Relaxed structures from a DFT study of these cases:
- Al on Zn's site with added H near the interface of amorphous Al2O3 on amorphous InGaZn4O7
- Al on Zn's site near the interface of amorphous Al2O3 on amorphous InGaZn4O7

They can include metastable forms and reference structures, such as a clean host or a free molecule. Learned potentials proposed many of the starting structures, and made any amorphous part.

A periodic cell (Al53Ga11In11O155Zn43, charge +1), relaxed in r2SCAN:
273
Lattice="11 0 0 0 11 0 0 0 25.5228" pbc="T T T"
O 2.197 0.326 0.005
Al 3.639 1.354 0.059
Zn 3.575 4.392 0.064
Zn 0.564 1.32 0.223
O 5.53 3.902 0.186
O 8.574 7.759 0.182
Al 10.697 4.572 0.357
Zn 2.259 6.974 0.395
Zn 10.528 7.907 0.433
Zn 5.1 8.642 0.387
Ga 6.656 0.507 0.521
O 7.019 9.737 0.588
In 7.572 5.819 0.681
O 3.222 8.846 0.806
Zn 8.624 2.316 1.425
O 6.017 7.201 1.438
O 2.995 5.597 1.455
O 3.961 1.879 1.716
O 10.422 1.554 1.842
O 6.878 1.373 2.13
O 7.756 3.984 2.079
O 10.852 4.47 2.149
O 0.875 7.604 2.078
In 7.746 8.455 2.134
In 5.698 3.194 2.29
Zn 4.469 6.517 2.389
Zn 1.351 5.699 2.585
O 8.702 6.603 2.577
Zn 2.354 8.899 2.644
Zn 10.705 10.897 2.82
O 9.529 9.36 2.983
O 1.662 10.683 3.042
Ga 3.041 0.952 3.051
Zn 0.328 2.778 3.174
O 4.874 4.872 3.335
Zn 10.478 7.669 3.505
In 8.939 4.817 3.649
O 3.788 7.898 3.628
O 6.942 9.572 3.675
Zn 6.318 0.6 3.836
O 2.155 2.435 3.804
O 4.404 10.974 3.802
O 5.443 2.487 4.422
Zn 5.224 8.986 4.44
O 1.937 5.46 4.454
Ga 8.642 10.005 4.634
O 10.19 3.368 4.718
In 3.418 3.848 4.668
O 10.268 0.164 4.81
Zn 5.724 5.773 4.842
O 0.932 8.375 4.808
O 9.944 6.316 5.052
Zn 2.604 7.288 5.08
Zn 1.026 10.329 5.218
O 7.548 5.018 5.277
O 7.645 0.43 5.368
O 6.348 7.402 5.578
Zn 4.316 0.623 5.659
In 0.368 4.825 5.761
Zn 9.405 1.588 5.907
Ga 8.121 6.854 5.919
O 8.908 8.649 5.865
O 2.462 0.304 6.138
O 4.635 4.676 6.099
In 6.437 3.258 6.191
O 4.962 9.781 6.214
In 10.779 7.955 6.563
O 1.833 3.595 6.67
O 3.252 7.708 6.843
Zn 6.591 10.805 6.897
Zn 1.499 1.668 6.986
O 5.394 1.476 7.088
O 8.168 2.47 7.151
Zn 5.339 8.144 7.225
Zn 2.918 9.644 7.313
O 0.563 6.178 7.436
O 0.823 9.527 7.371
O 10.687 1.516 7.564
O 8.693 6.832 7.743
Zn 4.648 5.123 7.979
O 6.212 4.035 8.228
Zn 2.339 6.784 8.233
O 6.664 9.606 8.398
Zn 9.658 2.881 8.522
Ga 1.955 3.825 8.534
O 5.564 6.758 8.534
Zn 0.02 10.836 8.527
Zn 4.208 1.221 8.595
Zn 6.92 2.338 8.805
O 2.515 2.101 8.906
Zn 7.263 5.606 8.86
Zn 10.214 5.739 8.928
O 3.816 10.332 8.94
In 8.244 8.473 9.063
O 3.107 5.092 9.158
O 0.365 4.015 9.4
O 8.773 4.473 9.356
O 9.453 10.096 9.546
O 2.355 7.638 9.901
O 5.611 1.42 10.018
O 8.515 2.04 10.059
Zn 5.621 10.221 10.061
O 1.073 10.908 10.165
O 10.439 7.115 10.282
O 7.485 7.078 10.406
Zn 5.467 7.27 10.388
In 2.766 9.559 10.622
Ga 8.505 0.321 10.673
In 2.063 1.626 10.954
Ga 8.391 3.694 11.098
Ga 1.075 7.173 11.101
Zn 3.466 5.045 11.227
O 4.701 8.843 11.229
Zn 10.697 9.821 11.225
Zn 0.339 4.374 11.341
O 7.126 10.357 11.279
O 6.583 3.944 11.363
Ga 5.372 2.52 11.468
O 3.61 3.108 11.581
Zn 8.931 6.949 11.705
O 9.569 4.947 11.854
O 4.899 6.14 11.941
O 3.042 0.115 12.026
O 1.137 8.761 12.037
O 9.713 0.288 12.056
O 0.615 2.616 12.112
O 1.685 5.672 12.097
O 9.335 8.674 12.584
Zn 6.43 5.343 12.798
O 8.498 2.678 12.915
Ga 10.113 1.791 12.954
Zn 4.737 7.881 12.959
Zn 7.695 9.654 12.973
O 5.523 2.067 13.31
O 8.011 6.307 13.596
Zn 10.943 8.561 13.598
Al 2.939 10.99 13.738
Zn 9.6 5.275 13.794
O 3.04 7.419 13.903
Al 2.027 5.952 13.995
Zn 1.355 2.847 14.109
Al 4.125 2.881 14.141
O 6.347 8.412 14.061
O 2.906 1.617 14.25
Ga 7.141 2.595 14.17
O 2.937 4.304 14.184
O 0.295 6.793 14.23
O 0.044 1.324 14.41
O 6.316 4.25 14.437
O 10.779 4.046 14.496
O 4.141 9.876 14.45
O 7.228 10.721 14.58
O 1.586 9.961 14.65
Al 7.604 7.433 14.932
Al 2.917 8.71 15.055
Al 5.784 9.862 15.225
Al 0.389 0.088 15.535
O 7.847 1.962 15.785
O 9.094 7.895 15.787
Al 8.17 0.239 15.947
O 4.439 3.022 15.915
O 1.826 5.857 15.901
O 9.764 10.446 15.896
Al 6.074 4.984 16.035
Al 0.269 6.751 16.02
O 4.413 5.602 16.1
Al 10.892 3.946 16.224
Al 3.038 4.369 16.161
O 6.829 6.559 16.222
O 1.553 3.237 16.289
O 5.336 0.198 16.544
O 10.209 5.56 16.745
O 3.194 8.256 16.686
O 6.355 8.97 16.683
O 0.439 8.293 16.939
Al 9.783 9.005 16.933
O 7.48 4.289 16.993
O 0.909 0.549 17.063
Al 4.839 1.786 17.101
O 9.894 3.008 17.261
Al 8.007 2.633 17.5
Al 3.577 6.435 17.489
Al 1.638 1.995 17.562
O 7.78 0.024 17.693
Al 8.665 5.423 17.652
Al 6.455 7.533 17.81
Al 1.937 8.601 17.939
O 3.306 1.547 17.964
O 3.129 4.662 17.96
Al 6.114 10.287 17.961
O 6.158 2.455 18.129
O 5.068 6.597 18.483
O 7.809 6.649 18.595
O 9.528 9.435 18.639
O 2.398 7.095 18.653
O 2.299 10.038 18.836
O 8.806 1.923 19.048
O 1.109 2.932 18.953
Al 10.219 3.095 19.136
O 6.01 8.869 19.083
Al 8.968 0.158 19.214
O 9.188 4.597 19.183
O 5.155 0.202 19.312
Al 3.386 0.36 19.274
Al 2.526 4.157 19.528
Al 5.759 3.112 19.709
O 3.967 3.09 20.131
O 6.472 4.703 20.073
O 1.144 5.274 20.095
Al 5.213 5.937 20.116
O 0.759 8.429 20.06
Al 10.02 8.516 20.058
O 10.704 0.268 20.249
Al 8.178 5.653 20.209
Al 2.045 6.921 20.369
Al 1.212 10.159 20.415
O 9.373 7.003 20.493
O 7.802 10.814 20.546
Al 5.067 8.646 20.573
O 3.586 5.569 20.658
O 2.478 0.428 20.794
Al 6.155 0.354 20.873
O 10.538 3.026 20.967
O 3.332 8.322 20.978
O 5.966 2.086 21.137
O 5.889 7.17 21.202
Al 0.567 4.362 21.456
O 9.559 9.199 21.646
O 5.311 9.999 21.649
Al 10.77 1.425 21.681
Al 4.327 2.622 21.861
O 2.185 3.771 22.063
O 8.371 5.576 22.06
O 1.84 6.65 22.16
Al 9.056 7.316 22.214
Al 8.437 10.488 22.229
O 0.981 10.058 22.342
O 9.259 1.129 22.532
Al 3.301 5.325 22.536
Al 2.381 0.317 22.586
O 4.002 1.142 22.768
O 4.738 4.083 22.827
Al 2.993 8.072 22.764
O 1.096 1.603 22.945
O 6.86 0.327 22.98
O 10.783 4.829 22.986
O 7.651 7.962 23.013
Al 5.996 7.227 23.101
O 4.231 6.827 23.165
O 10.459 7.508 23.301
O 7.565 3.382 23.408
Al 8.958 4.593 23.366
Al 10.646 9.323 23.386
Al 5.09 10.57 23.389
O 3.275 9.851 23.497
Al 7.922 1.663 23.557
Al 0.834 6.358 23.684
Al 1.669 3.252 23.789
O 8.99 9.956 23.901
Al 6.056 4.223 24.022
O 2.294 5.09 24.108
O 5.767 8.876 24.101
O 6.557 5.887 24.223
O 1.963 7.867 24.248
Al 7.723 8.902 24.568
O 3.057 2.737 24.756
Al 2.145 9.575 25.033
O 5.067 0.42 25.089
O 0.417 3.152 25.119
O 0.321 9.554 25.094
O 9.081 4.725 25.15
O 8.029 1.477 25.285
O 0.353 6.142 25.443

A periodic cell (Al53Ga11In11O155Zn43, charge +1), relaxed in r2SCAN:
273
Lattice="11 0 0 0 11 0 0 0 25.5228" pbc="T T T"
Zn 3.556 4.389 0.036
Al 3.606 1.35 0.05
Zn 0.542 1.323 0.214
O 5.515 3.895 0.172
O 8.536 7.729 0.184
Al 10.674 4.564 0.353
Zn 2.227 6.964 0.394
Zn 10.499 7.877 0.403
Zn 5.075 8.629 0.411
Ga 6.634 0.5 0.524
In 7.536 5.798 0.65
O 6.995 9.73 0.607
O 3.196 8.835 0.806
Zn 8.607 2.329 1.421
O 2.985 5.582 1.444
O 6.018 7.179 1.452
O 3.939 1.888 1.704
O 10.406 1.567 1.84
O 0.88 7.577 2.037
O 6.854 1.391 2.13
O 7.737 4.004 2.074
O 10.835 4.468 2.148
In 7.741 8.443 2.136
In 5.666 3.192 2.275
Zn 4.453 6.497 2.377
Zn 1.353 5.681 2.59
O 8.754 6.63 2.613
Zn 2.326 8.882 2.648
Zn 10.703 10.903 2.799
O 9.525 9.374 2.966
O 1.661 10.687 3.04
Ga 3.041 0.954 3.05
Zn 0.335 2.774 3.171
O 4.871 4.859 3.339
Zn 10.47 7.661 3.442
In 8.961 4.815 3.632
O 3.798 7.89 3.612
O 6.949 9.563 3.68
Zn 6.328 0.57 3.809
O 2.158 2.447 3.792
O 4.416 10.968 3.769
Zn 5.201 9.017 4.415
O 5.371 2.467 4.476
O 1.938 5.451 4.463
Ga 8.655 10.019 4.622
O 10.209 3.38 4.721
In 3.421 3.843 4.694
O 0.957 8.361 4.703
O 10.279 0.174 4.79
Zn 5.723 5.809 4.817
O 9.967 6.313 5.085
Zn 2.618 7.282 5.066
O 7.548 5.031 5.233
Zn 1.073 10.353 5.177
O 7.652 0.457 5.339
Zn 4.376 0.736 5.625
O 6.364 7.414 5.593
In 0.382 4.829 5.791
Zn 9.427 1.61 5.869
Ga 8.141 6.858 5.886
O 8.917 8.671 5.867
O 2.525 0.393 6.081
O 4.658 4.712 6.097
In 6.451 3.307 6.181
O 4.982 9.832 6.179
In 10.817 7.972 6.473
O 1.852 3.606 6.694
O 3.298 7.713 6.814
Zn 6.588 10.862 6.872
Zn 1.514 1.662 7.009
O 8.209 2.524 7.104
O 5.423 1.529 7.16
Zn 5.341 8.201 7.218
O 0.921 9.554 7.16
Zn 2.984 9.701 7.238
O 0.592 6.246 7.475
O 10.7 1.47 7.553
O 8.707 6.826 7.703
Zn 4.714 5.198 7.96
O 6.264 4.083 8.239
Zn 2.383 6.859 8.239
O 6.68 9.722 8.408
Zn 10.989 10.717 8.392
Zn 9.684 2.852 8.492
Ga 2.008 3.815 8.562
O 5.62 6.84 8.565
Zn 4.163 1.175 8.655
Zn 6.878 2.278 8.71
Zn 7.317 5.68 8.759
Zn 10.306 5.81 8.935
In 8.254 8.551 8.903
O 3.924 10.268 8.856
O 2.486 2.086 8.977
O 3.147 5.132 9.104
O 8.852 4.584 9.279
O 0.397 3.969 9.397
O 9.787 9.68 9.459
O 1.214 10.673 9.926
O 5.613 1.44 10.013
O 8.438 2.082 9.978
O 2.487 7.626 9.961
Zn 5.864 10.389 10.135
O 7.642 7.178 10.367
Zn 5.672 7.431 10.411
In 2.943 9.608 10.601
O 10.566 6.567 10.751
In 1.567 1.433 10.856
Ga 8.432 3.756 10.856
Zn 3.626 5.384 11.055
Ga 1.208 7.256 11.204
Zn 10.689 9.951 11.171
Zn 0.481 4.555 11.286
O 4.907 9.008 11.279
O 7.452 10.479 11.336
Ga 8.586 0.864 11.363
O 6.726 3.901 11.437
Ga 5.471 2.539 11.473
O 10.436 0.997 11.567
O 3.899 3.483 11.642
O 3.246 0.388 11.767
Zn 8.944 7.3 11.759
O 5.108 6.261 11.93
O 1.173 8.884 11.997
O 9.768 4.038 12.058
O 1.9 5.771 12.129
O 1.259 2.928 12.274
O 9.45 8.978 12.633
Zn 6.478 5.257 12.856
O 8.415 1.89 12.98
Al 2.85 3.291 13.021
Zn 4.784 7.905 12.978
O 5.654 1.498 13.05
Ga 10.297 2.352 13.103
Zn 7.647 9.67 13.063
Al 4.115 0.572 13.275
O 8.156 6.367 13.449
Zn 0.046 8.574 13.612
Zn 9.713 5.28 13.712
O 3.06 7.619 13.854
O 3.206 1.868 13.999
Al 2.092 6.139 14.075
O 6.38 8.365 14.092
O 0.038 1.06 14.203
Ga 7.043 2.277 14.175
O 2.792 4.509 14.238
O 0.253 6.66 14.192
O 4.199 10.099 14.318
O 6.552 4.063 14.37
O 10.418 3.701 14.484
O 7.178 10.667 14.682
O 1.193 9.582 14.816
Zn 1.628 1.832 14.939
Al 7.634 7.33 14.923
Al 2.857 8.991 14.929
Al 5.737 9.8 15.297
Al 0.21 10.886 15.454
O 9.094 7.873 15.787
O 7.76 1.867 15.887
Al 5.99 4.702 15.989
O 4.44 5.669 15.987
O 1.905 6.137 15.983
Al 0.233 6.764 16.037
Al 8.063 0.171 16.093
O 4.694 3.196 16.147
Al 3.202 4.315 16.061
O 9.676 10.452 16.138
Al 10.799 3.84 16.161
O 6.929 6.346 16.174
O 1.558 3.303 16.26
O 5.304 0.143 16.605
O 1.175 0.715 16.61
O 10.155 5.473 16.61
O 3.21 8.542 16.572
O 6.316 8.867 16.697
Al 9.704 8.923 17.041
O 7.421 4.164 17.054
O 0.339 8.226 17.084
Al 4.902 1.792 17.157
O 9.939 2.87 17.278
Al 3.491 6.419 17.366
Al 8.562 5.402 17.536
Al 1.673 2.055 17.587
Al 7.976 2.563 17.573
Al 6.406 7.418 17.77
Al 1.953 8.671 17.816
O 7.681 10.924 17.817
O 3.075 4.673 17.881
O 3.319 1.554 17.976
Al 6.031 10.189 18.018
O 6.204 2.309 18.276
O 5.029 6.491 18.399
O 7.8 6.63 18.567
O 2.459 7.211 18.604
O 9.476 9.405 18.726
O 2.094 10.127 18.773
O 1.107 2.914 18.975
O 8.807 1.873 19.086
Al 10.203 3.072 19.129
O 9.181 4.579 19.098
O 5.941 8.763 19.087
Al 8.897 0.109 19.28
Al 3.313 0.33 19.264
O 5.059 0.086 19.365
Al 2.558 4.211 19.494
Al 5.764 3.097 19.765
O 1.148 5.292 20.05
O 3.962 3.113 20.117
O 6.476 4.694 20.076
Al 5.204 5.928 20.065
Al 10.015 8.48 20.108
Al 8.189 5.616 20.165
O 0.743 8.404 20.156
O 10.663 0.256 20.278
Al 2.034 6.967 20.323
Al 1.155 10.147 20.44
O 9.351 6.97 20.499
O 3.572 5.58 20.615
Al 5.032 8.63 20.596
O 7.733 10.789 20.603
O 2.452 0.383 20.807
Al 6.081 0.328 20.898
O 10.518 3.034 20.959
O 3.296 8.343 20.976
O 5.901 2.054 21.184
O 5.849 7.142 21.199
Al 0.578 4.365 21.416
Al 10.725 1.43 21.689
O 9.524 9.181 21.674
O 5.296 9.958 21.7
Al 4.242 2.626 21.865
O 2.193 3.755 22.038
O 8.361 5.536 22.048
O 1.827 6.631 22.135
Al 9.017 7.277 22.222
Al 8.389 10.463 22.266
O 0.943 10.058 22.377
O 9.221 1.116 22.546
Al 3.283 5.334 22.509
Al 2.342 0.305 22.602
O 3.953 1.136 22.785
O 4.708 4.085 22.815
Al 2.956 8.068 22.758
O 1.061 1.612 22.935
O 6.825 0.305 23.039
O 10.792 4.798 22.965
O 7.618 7.945 23.012
Al 5.962 7.214 23.092
O 4.199 6.83 23.156
Al 8.96 4.556 23.346
O 10.427 7.48 23.303
O 7.544 3.368 23.405
Al 10.608 9.302 23.393
Al 5.06 10.549 23.42
O 3.248 9.836 23.51
Al 7.886 1.65 23.571
Al 0.82 6.342 23.666
Al 1.635 3.259 23.773
O 8.956 9.933 23.929
Al 6.033 4.211 23.998
O 2.275 5.082 24.087
O 5.745 8.851 24.13
O 6.521 5.876 24.212
O 1.93 7.852 24.239
Al 7.68 8.88 24.577
O 3.02 2.733 24.75
Al 2.113 9.559 25.034
O 5.034 0.404 25.11
O 0.391 3.147 25.114
O 9.063 4.711 25.135
O 0.29 9.529 25.104
O 8.008 1.476 25.299
O 0.333 6.121 25.425
O 2.164 0.317 25.52

A periodic cell (Al53Ga11In11O155Zn43, charge +1), relaxed in HSE06:
273
Lattice="11 0 0 0 11 0 0 0 25.5228" pbc="T T T"
Al 3.617 1.347 0.04
Zn 3.566 4.389 0.032
Zn 0.56 1.345 0.177
O 5.516 3.886 0.16
O 8.562 7.763 0.167
Al 10.692 4.59 0.327
Zn 2.242 6.97 0.353
Zn 10.522 7.912 0.401
Zn 5.095 8.641 0.359
Ga 6.645 0.504 0.492
O 7.004 9.735 0.56
In 7.58 5.834 0.653
O 3.207 8.84 0.765
Zn 8.623 2.31 1.399
O 3.002 5.612 1.423
O 6.025 7.206 1.415
O 3.95 1.87 1.699
O 10.438 1.569 1.823
O 6.867 1.374 2.098
O 7.782 3.998 2.058
O 10.874 4.483 2.116
O 0.876 7.601 2.082
In 7.751 8.462 2.1
In 5.729 3.207 2.246
Zn 4.466 6.535 2.364
Zn 1.373 5.704 2.573
O 8.695 6.613 2.573
Zn 2.365 8.897 2.599
Zn 10.707 10.91 2.784
O 9.535 9.373 2.943
O 1.678 10.684 3.05
Ga 3.055 0.965 3.052
Zn 0.343 2.802 3.153
O 4.893 4.888 3.292
Zn 10.474 7.685 3.502
In 8.956 4.83 3.637
O 3.798 7.916 3.619
O 6.955 9.591 3.625
Zn 6.301 0.65 3.843
O 2.178 2.44 3.833
O 4.398 0.024 3.859
O 5.522 2.559 4.366
Zn 5.283 8.96 4.428
O 1.975 5.444 4.451
In 3.486 3.855 4.602
Ga 8.635 10.009 4.586
O 10.229 3.4 4.702
O 10.272 0.164 4.786
Zn 5.764 5.727 4.823
O 0.928 8.366 4.839
O 9.977 6.302 5.044
Zn 2.614 7.304 5.073
Zn 1.029 10.309 5.132
O 7.659 0.429 5.347
O 7.585 5.022 5.274
O 6.345 7.375 5.553
Zn 4.245 0.478 5.745
In 0.413 4.827 5.752
O 8.918 8.631 5.776
Zn 9.386 1.544 5.917
Ga 8.122 6.863 5.892
O 4.638 4.66 6.089
O 2.382 0.222 6.208
In 6.431 3.238 6.189
O 5.081 9.746 6.2
In 10.748 7.919 6.56
O 1.808 3.572 6.748
Zn 1.434 1.685 6.877
O 3.227 7.715 6.861
Zn 6.611 10.834 6.907
O 5.337 1.481 7.053
O 8.163 2.452 7.145
Zn 5.272 8.111 7.19
O 0.579 6.157 7.435
O 0.734 9.421 7.502
Zn 2.741 9.587 7.457
O 10.689 1.473 7.597
O 8.73 6.914 7.717
Zn 4.685 5.138 7.983
O 6.261 4.069 8.197
Zn 2.329 6.773 8.271
Zn 9.68 2.875 8.519
O 5.612 6.79 8.532
O 6.765 9.76 8.491
Zn 4.204 1.187 8.614
Ga 1.982 3.804 8.598
Zn 0.001 10.804 8.599
Zn 6.964 2.382 8.813
Zn 7.325 5.649 8.825
O 3.821 10.303 8.92
Zn 10.288 5.737 8.971
In 8.289 8.536 9.05
O 2.613 2.165 9.125
O 3.151 5.085 9.186
O 8.818 4.499 9.328
O 0.401 4.006 9.464
O 9.48 10.108 9.683
O 2.453 7.669 9.921
O 5.644 1.471 9.991
O 8.56 2.065 10.061
Zn 5.73 10.308 10.13
O 1.139 10.845 10.208
O 10.536 7.09 10.329
O 7.572 7.138 10.394
Zn 5.556 7.344 10.384
In 2.869 9.588 10.679
Ga 8.597 0.392 10.805
In 1.953 1.554 11.009
Ga 8.474 3.702 11.078
Ga 1.166 7.233 11.126
O 6.678 3.925 11.347
Zn 3.543 5.139 11.275
O 4.8 8.912 11.258
Zn 0.434 4.421 11.402
Zn 10.74 9.859 11.363
O 7.174 10.518 11.44
Ga 5.485 2.514 11.467
Zn 9.016 6.977 11.704
O 3.421 0.343 11.826
O 9.624 4.929 11.864
O 5.009 6.222 11.93
O 9.895 0.466 12.08
O 3.981 3.379 12.064
O 1.767 5.736 12.117
O 1.234 8.804 12.066
O 0.747 2.68 12.201
O 9.427 8.68 12.646
Zn 6.499 5.325 12.748
O 8.452 2.621 12.923
Zn 4.761 7.889 12.983
Zn 7.757 9.614 13.031
Ga 10.174 1.96 13.135
O 5.588 1.664 13.246
Al 4.089 0.531 13.416
O 8.011 6.238 13.622
Zn 0.049 8.587 13.703
Zn 9.694 5.304 13.806
O 3.051 7.526 13.907
Al 4.242 3.237 13.985
Ga 7.112 2.416 14.149
Al 2.059 6.055 14.055
O 6.369 8.375 14.094
O 3.208 1.769 14.201
Zn 1.514 2.7 14.198
O 0.259 6.678 14.236
O 6.033 4.051 14.27
O 2.858 4.413 14.264
O 0.185 1.228 14.424
O 10.577 3.751 14.409
O 4.218 10.012 14.354
O 7.231 10.677 14.62
O 1.261 9.637 14.857
Al 7.582 7.347 14.96
Al 2.869 8.911 14.969
Al 5.806 9.799 15.257
Al 0.367 10.994 15.579
O 7.799 1.905 15.788
O 9.051 7.834 15.835
Al 8.135 0.194 16.006
O 4.519 3.16 15.969
Al 5.92 4.831 16.001
O 1.834 5.965 15.975
O 9.716 10.423 15.975
Al 10.77 3.8 16.133
O 4.354 5.658 16.051
Al 0.217 6.713 16.056
Al 2.981 4.412 16.172
O 6.779 6.423 16.191
O 1.499 3.253 16.262
O 5.326 0.178 16.549
O 10.12 5.44 16.595
O 3.184 8.387 16.607
O 6.37 8.928 16.698
O 7.411 4.195 16.901
Al 9.735 8.958 16.974
O 0.908 0.552 17.068
Al 4.821 1.797 17.071
O 0.342 8.19 17.066
O 9.844 2.899 17.25
Al 3.519 6.478 17.431
Al 7.955 2.575 17.52
Al 8.564 5.38 17.539
Al 1.612 2.007 17.551
O 7.728 0.03 17.738
Al 6.41 7.48 17.787
O 3.287 1.551 17.932
O 3.093 4.693 17.947
Al 1.926 8.642 17.853
Al 6.078 10.265 17.981
O 6.131 2.417 18.148
O 5.021 6.577 18.445
O 7.774 6.609 18.538
O 2.405 7.169 18.626
O 9.479 9.44 18.663
O 2.237 10.041 18.832
O 1.08 2.953 18.93
O 8.765 1.918 19.081
Al 10.184 3.082 19.111
O 9.146 4.581 19.088
O 5.97 8.837 19.071
Al 8.935 0.153 19.237
Al 3.34 0.356 19.247
O 5.103 0.168 19.316
Al 2.509 4.185 19.512
Al 5.724 3.108 19.705
O 6.444 4.701 20.039
O 3.937 3.099 20.112
O 1.129 5.296 20.072
Al 8.165 5.639 20.145
Al 5.185 5.939 20.082
O 0.73 8.423 20.12
Al 10.001 8.517 20.058
O 10.67 0.267 20.247
Al 2.022 6.957 20.337
Al 1.18 10.158 20.409
O 9.315 7.013 20.451
O 3.567 5.572 20.634
Al 5.042 8.645 20.566
O 7.76 10.811 20.554
O 2.445 0.433 20.775
Al 6.113 0.353 20.867
O 10.519 3.036 20.942
O 3.314 8.328 20.969
O 5.918 2.081 21.128
O 5.86 7.162 21.184
Al 0.558 4.367 21.425
O 9.525 9.195 21.64
O 5.294 9.993 21.648
Al 10.747 1.432 21.664
Al 4.279 2.629 21.845
O 2.175 3.772 22.036
O 8.371 5.554 22.012
O 1.835 6.643 22.135
Al 9.027 7.301 22.181
Al 8.411 10.493 22.221
O 0.948 10.084 22.339
O 9.239 1.131 22.52
Al 3.281 5.333 22.505
Al 2.352 0.325 22.566
Al 2.981 8.067 22.741
O 3.967 1.146 22.756
O 4.714 4.08 22.816
O 1.072 1.621 22.924
O 6.836 0.333 22.977
O 10.777 4.826 22.959
O 7.635 7.935 23.003
Al 5.978 7.218 23.077
O 4.215 6.824 23.151
Al 8.949 4.596 23.336
O 10.438 7.498 23.26
O 7.557 3.386 23.396
Al 10.618 9.315 23.353
Al 5.066 10.57 23.375
Al 7.902 1.666 23.539
O 3.254 9.852 23.474
Al 0.819 6.36 23.646
Al 1.649 3.267 23.762
O 8.964 9.95 23.884
Al 6.043 4.22 23.999
O 2.28 5.091 24.082
O 5.755 8.872 24.076
O 6.54 5.88 24.209
O 1.943 7.87 24.21
Al 7.701 8.893 24.542
O 3.014 2.731 24.755
Al 2.123 9.573 24.993
O 5.046 0.416 25.076
O 0.393 3.169 25.086
O 9.077 4.747 25.12
O 0.302 9.542 25.062
O 8.015 1.478 25.263
O 0.346 6.157 25.412
O 2.175 0.318 25.51
